Relaxed crystal structures

Li3Au3Sn2 (R3m), relaxed in r2SCAN:
{"group": "R3m", "cell": {"a": 4.629, "c": 23.163}, "sites": [["Li", "3a", 0, 0, 0], ["Li", "3a", 0, 0, 0.1283], ["Li", "3a", 0, 0, 0.5074], ["Au", "3a", 0, 0, 0.3903], ["Au", "3a", 0, 0, 0.6253], ["Au", "3a", 0, 0, 0.8677], ["Sn", "3a", 0, 0, 0.2555], ["Sn", "3a", 0, 0, 0.748]]}

Li3Au3Sn2 (P-4m2), relaxed in r2SCAN:
{"group": "P-4m2", "cell": {"a": 4.58, "c": 6.754}, "sites": [["Au", "1a", 0, 0, 0], ["Au", "1b", 0.5, 0.5, 0], ["Au", "1c", 0.5, 0.5, 0.5], ["Li", "1d", 0, 0, 0.5], ["Sn", "2g", 0, 0.5, 0.2501], ["Li", "2g", 0, 0.5, 0.7629]]}
